Relaxed structures: amorphous Ta58Bi34Ti8 oxide

A learned potential made each cell by melting and quenching, and DFT then relaxed it at 0 K.

A cell of the glass, with its volume free (Bi11O70Ta19Ti3), relaxed in r2SCAN+rVV10:
103
Lattice="11.4014 0 0 0 11.4014 0 0 0 11.4014" pbc="T T T"
O 3.792 5.511 0.102
O 6.243 4.45 0.418
O 0.855 6.575 0.537
O 6.057 6.861 0.5
Ta 6.069 2.461 0.629
O 10.019 1.236 0.805
O 1.429 4.031 0.915
O 5.048 0.694 1.002
Bi 9.641 6.776 1.098
O 3.202 8.006 1.114
Ta 5.104 8.417 1.137
O 6.705 9.592 1.102
Ta 11.007 10.958 1.135
O 1.337 0.526 1.308
O 10.308 4.768 1.356
O 0.731 9.342 1.562
Bi 2.373 2.224 2.012
O 9.592 9.943 2
O 7.043 1.373 2.115
Ta 1.599 7.716 2.061
Ta 6.281 5.554 2.165
O 8.064 5.807 2.164
Ta 6.102 10.942 2.24
O 4.543 9.865 2.419
Bi 9.771 2.38 2.545
Ta 0.431 4.954 2.531
O 5.963 3.455 2.552
O 11.048 6.919 2.746
O 2.029 5.906 2.803
O 5.594 7.352 2.789
O 0.515 2.939 2.971
O 10.656 0.452 3.248
O 7.426 10.266 3.538
O 2.126 8.398 3.778
Ta 9.237 10.583 3.819
O 5.449 0.489 4.027
O 2.714 1.301 4.01
Ta 6.423 2.197 3.989
Bi 1.692 10.728 3.972
O 8.275 1.284 4.115
O 6.293 5.392 4.112
O 11.025 4.799 4.344
O 8.11 7.435 4.44
O 10.233 9.255 4.708
O 2.198 3.883 4.907
Ta 6.308 7.194 4.927
O 4.933 2.872 5.014
O 4.278 6.65 5.104
O 5.667 9.085 5.197
Bi 9.95 6.957 5.401
O 3.28 10.018 5.381
O 7.422 3.092 5.453
Ta 3.076 7.963 5.523
Ti 3.097 2.379 5.576
Ta 0.462 3.587 5.688
O 10.206 2.536 5.798
O 0.637 10.705 5.815
Ta 5.145 10.808 5.798
O 9.199 11.218 5.797
Ta 8.605 1.637 6.141
O 1.615 7.038 6.121
O 6.696 0.589 6.265
O 1.406 1.998 6.372
O 3.795 0.758 6.504
O 6.607 6.753 6.687
Bi 5.742 4.147 6.759
Ta 10.505 9.977 6.786
O 9.181 8.567 7.041
O 9.009 5.934 7.093
O 3.595 3.416 7.226
O 0.549 4.642 7.171
O 3.847 8.183 7.28
O 5.447 10.412 7.646
Bi 2.016 0.006 7.66
Bi 2.441 5.568 7.707
O 0.374 8.939 7.806
O 8.251 1.807 7.962
O 5.74 2.372 8.013
O 10.438 11.317 8.074
Ti 6.469 0.585 8.323
Ta 8.19 7.169 8.274
O 6.734 8.451 8.659
Ta 4.853 8.728 8.832
O 3.16 9.969 9.023
Ta 4.088 2.642 9.149
O 5.035 4.436 9.13
O 2.563 1.423 9.265
O 7.665 11.12 9.335
O 2.472 4.031 9.545
O 7.277 5.944 9.462
O 1.472 6.455 9.45
O 4.615 7.001 9.498
O 5.01 0.776 9.556
O 9.627 7.463 9.561
Bi 9.352 0.913 9.774
Bi 0.201 8.282 9.781
Ti 5.674 5.66 10.302
O 4.842 9.336 10.772
O 10.741 10.543 10.755
Bi 3.526 11.205 10.792
O 7.371 2.093 10.873
Ta 2.111 5.241 10.97
O 4.363 2.711 11.073

A cell of the glass, with its volume free (Bi11O68Ta19Ti2), relaxed in r2SCAN+rVV10:
100
Lattice="11.5765 0 0 0 11.5765 0 0 0 11.5765" pbc="T T T"
Ta 9.189 3.961 0.067
O 3.654 4.563 0.352
O 4.929 8.67 0.426
Bi 5.372 10.987 0.375
Bi 10.609 9.748 0.6
O 2.079 6.773 0.695
Ta 0.174 6.486 0.807
O 7.477 4.098 1.096
Bi 1.753 0.249 1.357
O 4.825 2.476 1.517
O 9.781 3.391 1.797
Bi 4.02 6.972 1.906
O 1.969 2.765 2.049
O 0.304 4.849 1.976
O 11.485 1.227 2.066
O 11.433 7.411 2.392
O 0.726 10.201 2.517
Ta 3.614 3.515 2.584
O 7.468 1.568 2.676
Ta 0.006 2.971 2.663
O 5.361 4.802 3.021
O 2.897 5.267 2.999
Bi 8.147 3.47 3.252
O 2.812 7.891 3.42
O 8.534 10.905 3.632
O 2.531 11.553 3.675
Bi 0.969 6.139 3.843
O 5.269 7.56 3.836
O 5.376 0.148 3.902
O 7.781 5.99 4.016
O 10.191 2.669 4.144
Ta 7.15 0.52 4.221
O 3.799 2.732 4.254
O 0.877 3.482 4.33
O 10.463 5.365 4.337
O 8.902 8.238 4.37
Ta 0.99 10.509 4.401
Ta 5.952 5.828 4.451
O 10.752 10.551 4.931
Bi 3.73 0.816 5.18
Ta 3.664 7.939 5.187
Ta 8.998 9.888 5.216
Ta 9.251 6.557 5.266
O 1.626 8.997 5.261
O 7.5 1.974 5.428
Ta 10.981 3.72 5.666
O 6.297 4.323 5.655
O 7.278 10.666 5.761
O 1.324 0.229 5.884
O 4.683 6.38 5.862
O 4.388 9.473 5.9
O 10.774 7.434 6.042
O 9.118 4.427 6.141
O 0.724 4.884 6.406
O 2.419 7.038 6.438
O 7.929 6.898 6.59
Ta 7.482 3.428 6.849
Bi 2.833 4.608 6.844
O 2.595 2.381 6.986
O 11.271 2.4 6.956
Ti 0.774 7.889 6.987
O 9.365 9.771 7.145
Ta 1.357 1.122 7.612
Bi 5.632 10.213 7.63
O 8.841 2.418 7.943
O 0.805 9.335 7.933
O 6.322 2.321 7.991
O 7.196 4.88 8.154
O 11.054 0.336 8.271
O 6.441 8.329 8.253
O 0.523 6.73 8.442
Ta 7.551 6.69 8.488
O 7.668 11.391 8.489
O 2.474 11.523 8.524
Ta 9.545 10.828 8.709
O 10.501 4.333 8.81
O 4.083 9.118 8.858
O 2.93 4.647 8.986
Ta 10.601 2.38 9.089
O 9.275 6.862 9.084
O 0.88 2.209 9.213
Ta 7.487 1.559 9.316
Ti 10.899 5.95 9.46
Bi 2.133 9.83 9.762
O 9.318 0.97 9.91
O 6.538 6.767 10.182
O 3.76 6.993 10.239
Ta 5.294 8.251 10.161
O 9.651 9.772 10.172
O 6.137 10.03 10.221
O 7.997 3.254 10.299
Ta 2.703 5.508 10.624
O 6.21 1.309 10.729
O 0.77 5.367 10.685
O 10.575 2.866 10.98
O 11.319 7.958 11.254
O 0.563 10.866 11.329
O 3.415 11.073 11.294
Bi 5.755 3.444 11.472
O 9.985 5.661 11.477

A cell of the glass, with its volume free (Bi11O68Ta19Ti2), relaxed in r2SCAN+rVV10:
100
Lattice="11.3252 0 0 0 11.3252 0 0 0 11.3252" pbc="T T T"
O 3.109 7.621 0.025
Ta 3.222 9.466 0.008
O 7.341 10.957 0.429
O 5.956 2.178 0.607
O 0.073 2.855 0.59
O 9.492 5.848 0.738
O 5.07 9.24 0.719
Bi 6.041 6.759 0.79
O 7.066 4.88 1.063
Ta 4.2 1.533 1.182
O 0.913 5.614 1.432
O 3.632 5.405 1.493
O 2.43 9.872 1.706
O 2.163 1.153 1.767
O 8.309 1.895 1.813
O 7.339 8.271 1.765
Ta 6.498 9.985 1.805
O 5.113 0.135 2.064
Ta 10.53 5.994 2.234
Ta 0.604 2.286 2.254
Bi 6.637 3.338 2.478
O 11.108 0.449 2.588
O 4.186 2.659 2.746
O 10.574 7.75 2.804
Ta 2.35 5.565 2.854
O 8.142 10.838 2.947
O 1.711 3.62 2.979
O 2.3 7.429 3.149
Ta 1.785 10.914 3.135
Ta 9.3 0.959 3.314
O 10.409 2.731 3.378
O 9.347 5.052 3.447
O 6.085 9.569 3.733
O 0.541 5.848 4
O 0.709 9.626 4.028
O 1.832 1.371 4.21
Bi 8.739 8.767 4.226
O 3.231 10.528 4.231
O 8.09 2.21 4.27
Bi 4.241 8.491 4.299
O 3.373 4.83 4.367
Ta 3.154 2.867 4.485
Ta 0.696 7.733 4.525
O 7.535 7.119 4.644
O 6.986 4.396 4.653
Ta 9.021 3.809 4.825
O 9.749 0.422 5.139
O 4.475 1.976 5.386
O 5.01 6.703 5.446
Bi 6.213 11.151 5.374
O 10.445 7.88 5.572
Ta 6.754 5.908 5.814
O 2.152 7.638 5.765
O 10.398 3.097 5.996
O 4.778 9.552 6.146
O 7.767 9.726 6.059
O 2.162 3.207 6.173
O 8.646 5.001 6.282
Bi 2.465 0.314 6.509
Ta 9.807 1.208 6.921
O 8.031 1.91 6.905
Bi 3.354 6.176 6.915
O 0.544 1.24 6.954
O 5.593 4.943 7.237
O 0.462 5.146 7.217
Ta 0.692 3.296 7.364
O 1.624 9.892 7.417
O 5.698 0.035 7.509
O 7.385 6.817 7.518
Bi 9.999 6.266 7.599
Bi 6.135 2.221 7.9
O 4.855 7.519 8.007
Bi 8.596 9.192 8.002
O 9.546 11.1 8.032
Ta 5.134 9.449 8.118
O 3.37 1.217 8.346
O 10.414 2.514 8.501
O 2.169 7.08 8.72
O 10.844 8.248 8.69
Ta 1.282 8.734 8.816
Ta 6.176 5.907 8.859
O 1.689 3.285 8.998
O 6.711 9.349 9.049
O 7.109 4.329 9.298
O 3.781 9.648 9.363
O 9.746 5.283 9.48
O 6.985 1.357 9.571
Ta 2.515 1.681 9.914
O 4.684 5.666 10.02
O 0.806 1.008 10.118
Ti 10.568 2.067 10.335
O 7.281 6.671 10.339
O 1.441 9.548 10.491
Ti 8.491 4.929 10.651
O 9.558 0.698 10.79
Bi 2.688 5.597 10.801
O 8.883 3.1 10.864
O 3.511 0.283 11.071
Ta 7.786 1.404 11.226
O 3.366 2.849 11.164

A cell of the glass, with its volume free (Bi11O70Ta19Ti3), relaxed in r2SCAN+rVV10:
103
Lattice="11.5101 0 0 0 11.5101 0 0 0 11.5101" pbc="T T T"
O 6.204 7.656 0.04
Bi 3.65 1.068 0.106
Ta 10.136 4.426 0.134
O 2.891 6.829 0.112
O 6.272 1.834 0.199
O 9.086 8.143 0.5
O 0.382 3.382 0.683
O 8.33 11.493 0.688
O 10.914 6.059 0.793
Bi 11.112 8.601 0.938
O 5.787 10.617 0.876
O 3.258 3.065 0.99
O 10.856 10.793 1.437
O 6.138 4.081 1.518
Ta 6.881 0.478 1.716
O 2.23 0.716 1.785
Bi 3.283 8.478 2.004
Ti 1.45 2.692 2.078
O 9.871 4.26 2.173
O 1.437 6.559 2.318
O 4.992 1.417 2.363
Ta 4.658 3.482 2.516
O 0.119 1.659 2.733
O 8.029 2.055 2.683
O 3.786 5.147 2.728
O 5.388 7.94 2.689
O 1.286 9.534 2.681
Ta 11.127 5.918 2.794
O 10.424 7.632 2.836
O 3.918 10.386 2.944
Ta 0.46 11.201 2.964
O 1.093 4.23 3.18
O 6.994 11.032 3.269
O 2.958 2.51 3.495
Ta 3.598 0.526 3.608
Ta 9.121 3.194 3.659
Ta 2.431 5.847 3.86
O 5.36 3.496 4.235
O 1.85 0.255 4.396
O 10.238 5.009 4.397
O 3.388 7.37 4.379
O 10.866 10.669 4.419
Ta 5.469 7.751 4.492
O 0.613 6.525 4.554
O 10.139 2.111 4.787
O 7.863 4.008 4.774
O 7.281 8.355 4.836
Bi 1.242 2.606 5.211
O 4.591 0.629 5.262
O 5.806 6.017 5.291
Bi 6.763 10.461 5.335
O 2.625 4.843 5.508
Bi 0.274 8.985 5.507
O 4.961 9.322 5.451
Ti 6.287 4.288 5.608
Ta 10.956 5.82 6.034
O 10.124 7.708 6.013
Bi 9.931 0.763 6.533
O 0.397 4.253 6.599
O 2.811 2.235 6.706
O 5.595 2.87 6.745
O 9.367 5.498 6.973
O 0.972 6.633 7.048
Bi 8.093 7.407 6.971
Ta 4.586 1.261 7.126
O 0.344 1.542 7.125
O 8.731 2.353 7.075
O 11.252 9.959 7.33
Ta 2.15 5.131 7.412
O 7.872 9.648 7.418
O 6.174 0.227 7.469
O 6.904 4.809 7.538
O 4.093 4.993 7.719
O 3.184 0.251 8.136
Ta 1.844 1.566 8.442
Bi 8.834 3.907 8.39
O 1.778 3.63 8.579
Ta 5.43 3.971 8.603
Ta 7.284 10.76 8.831
O 4.436 2.345 8.866
O 2.378 6.188 9.083
O 8.517 7.099 9.11
Ti 0.213 10.013 9.081
O 8.725 0.331 9.242
O 0.683 0.228 9.3
O 7.059 2.997 9.416
O 4.667 8.239 9.43
O 1.461 8.841 9.666
O 5.577 10.92 9.775
O 11.109 4.486 10.064
Ta 2.968 7.733 10.057
O 7.404 9.281 10.104
O 2.106 2.016 10.365
O 5.498 4.609 10.411
O 10.458 9.943 10.369
Bi 1.837 4.295 10.722
Ta 7.935 7.34 10.868
Ta 5.484 9.394 10.928
Bi 10.04 0.458 11.119
Ta 6.948 3.525 11.311
O 8.295 5.375 11.28
O 8.861 2.948 11.422
O 3.587 9.379 11.441

A cell of the glass, with its volume free (Bi11O70Ta19Ti3), relaxed in r2SCAN+rVV10:
103
Lattice="11.4221 0 0 0 11.4221 0 0 0 11.4221" pbc="T T T"
O 10.323 3.008 0.08
O 1.928 11.072 0.229
O 6.909 7.174 0.265
O 9.484 8.069 0.413
Ti 5.545 8.456 0.401
Ta 1.979 9.18 0.473
O 8.268 1.389 0.559
Bi 2.95 5.434 0.623
Ta 10.324 9.706 0.568
Bi 6.147 1.888 0.908
Ta 10.521 4.651 0.907
O 8.654 5.375 0.93
O 0.906 4.907 1.034
O 10.521 0.368 1.136
O 2.128 2.211 1.206
O 4.418 7.059 1.152
O 0.412 9.213 1.842
Bi 6.665 5.123 1.98
Ta 8.802 0.393 2.217
O 4.457 4.103 2.229
O 5.524 8.908 2.226
O 9.159 9.958 2.181
O 6.943 0.059 2.294
O 2.789 9.159 2.314
O 7.078 3.04 2.477
O 2.77 6.204 2.827
O 1.281 0.074 2.905
O 10.31 4.583 2.86
Ta 4.009 7.759 3.038
Ta 1.976 1.865 3.101
Ta 1.129 9.766 3.626
O 9.174 1.428 3.715
O 2.133 3.697 3.665
O 3.563 1.326 3.773
O 5.176 6.164 3.793
Ta 3.773 4.646 3.905
O 7.938 5.188 4.024
Bi 6.364 10.121 4.067
O 10.927 7.044 4.338
O 7.672 8.117 4.284
O 2.083 8.212 4.448
O 10.895 9.565 4.351
O 6.171 1.089 4.587
O 0.63 1.818 4.597
Ta 9.968 5.272 4.62
Bi 7.692 2.665 4.656
O 4.665 8.529 4.657
Ti 9.48 8.389 5.017
O 8.545 10.347 4.967
O 4.678 3.453 5.101
Bi 6.843 6.541 5.396
Ta 1.29 6.616 5.387
O 1.75 10.714 5.421
O 0.294 5 5.522
O 2.977 5.747 5.489
Ta 4.624 1.485 5.601
O 4.576 10.976 5.745
O 9.531 3.787 5.787
O 9.057 6.597 5.813
Ta 1.038 1.069 6.201
Bi 3.321 9.447 6.361
O 8.232 1.112 6.584
O 2.824 1.558 6.594
Ta 9.232 10.828 6.641
O 9.684 8.934 6.721
O 10.972 0.04 6.878
O 1.235 7.373 7.028
O 5.597 1.721 7.194
O 6.327 8.481 7.221
O 0.439 2.484 7.404
Bi 9.988 3.568 7.898
O 7.479 3.199 7.972
Bi 2.129 3.95 8.034
Ta 7.102 1.125 8.249
Bi 4.353 6.727 8.158
O 8.124 10.63 8.211
O 0.282 4.923 8.53
O 3.233 10.025 8.589
O 5.825 10.984 8.629
O 5.141 4.838 8.727
Ta 6.858 9.119 8.863
O 9.006 1.549 9.161
O 2.659 5.955 9.212
Bi 0.654 6.922 9.389
O 8.286 7.98 9.378
Ta 6.609 3.975 9.493
O 7.993 5.242 9.617
O 5.358 7.888 9.591
Ti 4.357 10.587 9.808
O 6.442 1.986 9.866
O 2.279 3.06 9.926
O 0.322 1.138 10.122
O 3.796 0.825 10.325
O 9.489 10.691 10.577
O 6.269 9.815 10.734
Ta 9.938 1.161 10.753
O 10.449 5.92 10.766
Ta 8.558 6.713 10.85
O 0.374 9.254 10.768
Ta 2.063 1.43 10.909
O 3.84 9.366 11.248
O 6.268 3.956 11.416
O 1.906 7.301 11.369
